Relaxed structures from a DFT study of gaseous Fe(CO)3(NMe3); name: tricarbonyl(trimethylamine)iron

They can include metastable forms and fragments. An ion may have rearranged or come apart. Learned potentials proposed many of the starting structures.

The neutral form of Fe(CO)3(NMe3) (6 C, 1 Fe, 9 H, 1 N and 3 O atoms, triplet), relaxed in ωB97X-D3(BJ):
20
pbc="F F F"
Fe 0.499 -0.193 -1.239
C -0.443 -1.247 -2.413
O -1.01 -1.902 -3.168
C 0.775 1.26 -2.33
O 0.96 2.148 -3.035
C 2.149 -0.985 -1.412
O 3.178 -1.476 -1.549
C 0.652 0.962 1.448
N -0.277 0.109 0.687
C -1.589 0.767 0.574
C -0.423 -1.196 1.353
H 1.633 0.473 1.51
H 0.272 1.145 2.472
H 0.773 1.924 0.932
H -1.474 1.73 0.058
H -2.031 0.943 1.573
H -2.268 0.135 -0.015
H -0.832 -1.075 2.374
H -1.101 -1.833 0.768
H 0.556 -1.69 1.413

The cation of Fe(CO)3(NMe3) (6 C, 1 Fe, 9 H, 1 N and 3 O atoms, charge +1, quartet), relaxed in ωB97X-D3(BJ):
20
pbc="F F F"
Fe 0.529 -0.213 -1.313
C -0.695 -1.367 -2.389
O -1.399 -2.018 -2.979
C 0.752 1.534 -2.257
O 0.869 2.531 -2.767
C 2.311 -1.108 -1.199
O 3.314 -1.611 -1.108
C 0.691 0.953 1.353
N -0.24 0.094 0.588
C -1.558 0.756 0.479
C -0.39 -1.211 1.269
H 1.673 0.465 1.429
H 0.309 1.135 2.372
H 0.808 1.921 0.844
H -1.448 1.723 -0.034
H -1.991 0.935 1.478
H -2.248 0.121 -0.094
H -0.797 -1.078 2.286
H -1.076 -1.853 0.698
H 0.588 -1.707 1.345

The anion of Fe(CO)3(NMe3) (6 C, 1 Fe, 9 H, 1 N and 3 O atoms, charge -1, doublet), relaxed in ωB97X-D3(BJ):
20
pbc="F F F"
Fe 1.32 -0.536 0.252
C 2.633 0.631 0.123
O 3.59 1.31 0.022
C 1.698 -1.561 -1.144
O 1.942 -2.236 -2.072
C 1.386 -1.744 1.532
O 1.541 -2.59 2.337
C -0.654 1.094 -1.265
N -0.625 0.305 -0.033
C -0.864 1.166 1.127
C -1.63 -0.757 -0.091
H -0.419 0.442 -2.117
H 0.118 1.872 -1.214
H -1.653 1.562 -1.422
H -0.084 1.939 1.17
H -1.863 1.652 1.073
H -0.8 0.563 2.043
H -2.654 -0.338 -0.219
H -1.401 -1.425 -0.933
H -1.583 -1.35 0.831

The neutral form of Fe(CO)2(NMe3) (5 C, 1 Fe, 9 H, 1 N and 2 O atoms, triplet), relaxed in ωB97X-D3(BJ):
18
pbc="F F F"
Fe -0.866 -1.178 0.491
C -2.507 -1.698 -0.062
O -3.563 -2.062 -0.363
C -0.785 -2.173 1.998
O -0.793 -2.829 2.95
C 1.771 0.131 0.158
N 0.37 0.362 -0.228
C 0.259 0.477 -1.691
C -0.139 1.585 0.416
H 2.417 0.965 -0.177
H 1.841 0.035 1.25
H 2.13 -0.803 -0.297
H 0.871 1.318 -2.07
H 0.605 -0.454 -2.161
H -0.791 0.638 -1.969
H -0.075 1.478 1.509
H -1.191 1.736 0.138
H 0.446 2.472 0.107

The cation of Fe(CO)2(NMe3) (5 C, 1 Fe, 9 H, 1 N and 2 O atoms, charge +1, quartet), relaxed in ωB97X-D3(BJ):
18
pbc="F F F"
Fe -0.736 -1.412 0.316
C -2.601 -1.551 -0.319
O -3.668 -1.591 -0.68
C -0.549 -2.1 2.16
O -0.436 -2.461 3.221
C 1.761 0.094 0.166
N 0.342 0.263 -0.226
C 0.248 0.462 -1.691
C -0.24 1.428 0.478
H 2.352 0.981 -0.119
H 1.833 -0.041 1.255
H 2.186 -0.787 -0.337
H 0.819 1.354 -2.001
H 0.658 -0.414 -2.215
H -0.803 0.599 -1.983
H -0.177 1.275 1.565
H -1.294 1.548 0.189
H 0.305 2.352 0.221

The anion of Fe(CO)2(NMe3) (5 C, 1 Fe, 9 H, 1 N and 2 O atoms, charge -1, quartet), relaxed in ωB97X-D3(BJ):
18
pbc="F F F"
Fe -0.716 -1.694 0.275
C -2.446 -1.295 0.01
O -3.578 -1.003 -0.107
C -0.7 -1.694 2.071
O -0.737 -1.65 3.244
C 1.789 -0.013 0.073
N 0.382 0.139 -0.296
C 0.252 0.342 -1.739
C -0.213 1.262 0.429
H 2.379 0.891 -0.195
H 1.863 -0.189 1.155
H 2.208 -0.889 -0.443
H 0.788 1.259 -2.07
H 0.66 -0.531 -2.267
H -0.812 0.43 -1.999
H -0.141 1.078 1.509
H -1.278 1.34 0.17
H 0.3 2.217 0.181
